Relaxed structures: C2 BaTi2O5(10-1) on Cmc21 BaMgF4(010)

1 cell of BaTi2O5(10-1) on 3 of BaMgF4(010), with [010] along [100]; the film is strained by +4.9% and −0.5% in the plane and −1.9% along its normal. The learned potential PET-MAD placed the film on the substrate, for up to three pairs of terminations. DFT then relaxed up to 6 Å on each side of the interface, with the rest of the substrate held and the rest of the film rigid, and the same atoms of each slab alone.

The strained slab of C2 BaTi2O5(10-1) alone (15 Ba, 75 O and 30 Ti atoms), relaxed in r2SCAN+rVV10:
120
Lattice="4.1085 0 0 0 17.2939 0 0 0 35.84" pbc="T T F"
O 0.097 15.032 6.899
O 4.072 3.625 7.208
Ti 1.84 15.043 7.303
O 2.144 5.537 8.085
O 1.966 10.725 8.198
O 2.026 1.95 8.43
Ti 3.843 5.09 8.35
O 1.975 13.608 8.447
Ti 3.846 2.323 8.456
O 1.978 16.307 8.484
Ba 1.95 8.192 8.713
Ti 1.994 11.947 9.338
O 4.046 0.735 9.632
O 3.856 3.733 9.647
O 0.013 6.469 9.74
O 3.999 11.961 9.835
Ti 1.885 0.65 9.938
Ba 3.955 14.911 9.941
O 4.025 9.115 10.024
O 1.932 10.917 11.138
O 1.93 1.821 11.23
Ba 1.871 4.538 11.196
Ti 0.021 10.549 11.151
O 1.992 16.464 11.19
O 2.072 7.53 11.33
Ti 3.851 7.619 11.353
O 1.951 13.66 11.41
O 4.021 9.225 12.559
O 3.987 3.752 12.66
O 4.008 11.966 12.743
Ti 1.761 15.301 12.665
O 4.093 15.332 12.676
Ba 3.96 1.016 12.847
O 4.045 6.421 12.835
Ti 2 12.404 12.755
Ti 3.999 4.886 13.949
O 1.952 13.745 13.931
O 1.958 10.836 14.081
O 1.96 4.857 14.246
Ba 1.911 7.843 14.165
O 1.984 16.493 14.165
O 1.953 1.951 14.397
Ti 4.008 10.807 14.379
O 4.045 9.275 15.498
Ba 3.961 14.675 15.485
Ti 1.992 3.291 15.576
O 4.008 3.727 15.585
Ti 1.764 0.395 15.666
O 4.094 0.359 15.683
O 4.001 6.472 15.725
O 3.99 11.941 15.668
O 1.949 2.077 16.969
O 2.038 8.193 17.015
Ti 3.816 8.158 17.032
O 1.933 13.903 17.027
O 1.953 4.823 17.11
Ti 4.054 5.261 17.121
Ba 1.906 11.168 17.214
O 1.99 16.572 17.202
O 4.006 6.602 18.298
Ti 1.945 15.037 18.316
O 4.012 3.693 18.448
Ba 3.965 0.701 18.532
O 4.039 9.351 18.532
O 4.014 15.009 18.613
Ti 1.953 3.665 18.746
O 4.007 12.102 18.764
O 1.991 2.132 19.865
Ba 1.907 7.532 19.852
Ti 4.046 13.442 19.943
O 1.936 4.798 20.035
O 2.04 10.511 20.05
Ti 3.818 10.546 20.033
O 1.954 13.878 19.951
O 1.947 16.623 20.092
O 4.003 12.228 21.336
Ti 1.761 1.015 21.399
O 4.092 1.05 21.382
O 3.987 6.761 21.394
O 4.008 14.975 21.477
Ti 2 15.413 21.488
Ba 3.96 4.025 21.581
O 4.045 9.429 21.569
Ti 3.999 7.894 22.683
O 1.952 16.753 22.665
O 1.958 13.844 22.815
O 1.984 2.208 22.899
Ba 1.911 10.852 22.899
O 1.96 7.866 22.98
O 1.953 4.96 23.13
Ti 4.008 13.816 23.113
Ba 3.964 0.378 24.122
O 4.035 12.257 24.108
Ti 2.039 6.344 24.323
O 3.994 6.704 24.317
O 4.1 3.322 24.428
Ti 1.748 3.475 24.394
O 4.005 9.406 24.4
O 3.995 14.945 24.436
O 1.944 5.018 25.603
O 2.015 11.188 25.648
Ti 3.838 11.186 25.692
Ti 0.012 8.219 25.848
O 1.942 16.866 25.842
O 1.922 7.797 25.853
O 1.99 2.315 26.053
Ba 1.904 14.085 26.077
Ti 1.953 0.803 27.006
O 4.002 9.653 26.981
O 4.031 12.366 27.048
O 3.983 6.85 27.231
Ba 3.985 4.197 27.271
O 4.016 0.875 27.414
Ti 1.966 6.884 27.794
O 4.01 15.37 27.937
Ba 1.908 10.507 28.281
O 1.941 5.229 28.428
Ti 4.011 16.841 28.689
O 1.943 8.174 28.932
O 1.959 17.198 28.883
